Relaxed crystal structures

Bi4MnSe7 (C2/m), relaxed in r2SCAN+rVV10:
{"group": "C2/m", "cell": {"a": 13.382, "b": 4.106, "c": 12.396, "beta": 104.92}, "sites": [["Bi", "4i", 0.1221, 0, 0.4276], ["Bi", "4i", 0.3205, 0, 0.1604], ["Mn", "2a", 0, 0, 0], ["Se", "2d", 0, 0.5, 0.5], ["Se", "4i", 0.0279, 0, 0.8014], ["Se", "4i", 0.2581, 0, 0.6465], ["Se", "4i", 0.3519, 0, 0.9497]]}

NaMnSe2 (Pm), relaxed in r2SCAN+rVV10:
{"group": "Pm", "cell": {"a": 6.599, "b": 4.059, "c": 7.326, "beta": 92.21}, "sites": [["Na", "1a", 0, 0, 0], ["Na", "1b", 0.4996, 0.5, 0.0487], ["Mn", "1a", 0.34, 0, 0.4446], ["Mn", "1b", 0.8422, 0.5, 0.4464], ["Se", "1a", 0.4099, 0, 0.7666], ["Se", "1a", 0.6789, 0, 0.2897], ["Se", "1b", 0.1727, 0.5, 0.2955], ["Se", "1b", 0.7782, 0.5, 0.7634]]}

CdMnSe2 (Pna21), relaxed in r2SCAN+rVV10:
{"group": "Pna2_1", "cell": {"a": 7.282, "b": 8.425, "c": 6.894}, "sites": [["Cd", "4a", 0.0854, 0.6241, 0], ["Mn", "4a", 0.0808, 0.1256, 0.0001], ["Se", "4a", 0.0749, 0.1168, 0.3647], ["Se", "4a", 0.0916, 0.6332, 0.3842]]}

Rb2Mn3Se4 (Ibam), relaxed in r2SCAN+rVV10:
{"group": "Ibam", "cell": {"a": 5.945, "b": 11.678, "c": 14.032}, "sites": [["Rb", "8j", 0.2352, 0.3783, 0], ["Mn", "4a", 0, 0, 0.25], ["Mn", "8g", 0, 0.2602, 0.25], ["Se", "16k", 0.231, 0.1308, 0.1451]]}

Rb2Mn7Se8 (C2), relaxed in r2SCAN+rVV10:
{"group": "C2", "cell": {"a": 11.578, "b": 11.596, "c": 7.814, "beta": 111.86}, "sites": [["Rb", "4c", 0.2476, 0.875, 0.498], ["Mn", "2a", 0, 0.2316, 0], ["Mn", "2a", 0, 0.5, 0], ["Mn", "2a", 0, 0.762, 0], ["Mn", "4c", 0.2349, 0.0002, 0.0011], ["Mn", "4c", 0.2592, 0.2485, 0.0343], ["Se", "4c", 0.1804, 0.1247, 0.2196], ["Se", "4c", 0.9294, 0.8752, 0.2141], ["Se", "4c", 0.1773, 0.6278, 0.1899], ["Se", "4c", 0.9187, 0.3696, 0.1885]]}

Rb2MnSe2 (Ibam), relaxed in HSE06:
{"group": "Ibam", "cell": {"a": 7.397, "b": 13.826, "c": 6.595}, "sites": [["Rb", "8j", 0.164, 0.3536, 0], ["Mn", "4a", 0, 0, 0.25], ["Se", "8j", 0.1883, 0.1016, 0]]}

RbMn4AsSe3 (Amm2), relaxed in r2SCAN+rVV10:
{"group": "Amm2", "cell": {"a": 5.845, "b": 5.847, "c": 14.41}, "sites": [["Rb", "2b", 0.5, 0, 0.247], ["Mn", "8f", 0.2435, 0.2449, -0.0001], ["As", "2a", 0, 0, 0.1019], ["Se", "2b", 0.5, 0, 0.5972], ["Se", "2b", 0.5, 0, 0.8973], ["Se", "2a", 0, 0, 0.3971]]}

NaMn4AsSe3 (P4mm), relaxed in r2SCAN+rVV10:
{"group": "P4mm", "cell": {"a": 5.847, "c": 6.89}, "sites": [["Na", "1a", 0, 0, 0.64], ["Mn", "4d", 0.2504, 0.2504, 0.038], ["As", "1a", 0, 0, 0.2359], ["Se", "1b", 0.5, 0.5, 0.247], ["Se", "2c", 0.5, 0, 0.8188]]}

KMn4AsSe3 (Cmcm), relaxed in r2SCAN+rVV10:
{"group": "Cmcm", "cell": {"a": 5.884, "b": 24.411, "c": 5.884}, "sites": [["K", "4c", 0, 0.75, 0.25], ["Mn", "16h", 0.2447, 0.1089, 0.0053], ["As", "4c", 0, 0.1702, 0.25], ["Se", "4c", 0, 0.3323, 0.25], ["Se", "4c", 0, 0.551, 0.25], ["Se", "4c", 0, 0.949, 0.25]]}

KMn4AsSe3 (C2/m), relaxed in r2SCAN+rVV10:
{"group": "C2/m", "cell": {"a": 24.767, "b": 4.162, "c": 8.32, "beta": 99.65}, "sites": [["K", "2a", 0, 0, 0], ["K", "2c", 0, 0, 0.5], ["As", "4i", 0.5777, 0, 0.2887], ["Se", "4i", 0.5846, 0, 0.7928], ["Mn", "4i", 0.136, 0, 0.3179], ["Mn", "4i", 0.1465, 0, 0.8236], ["Mn", "4i", 0.6414, 0, 0.0826], ["Mn", "4i", 0.6411, 0, 0.5589], ["Se", "4i", 0.1993, 0, 0.1055], ["Se", "4i", 0.1988, 0, 0.5937]]}
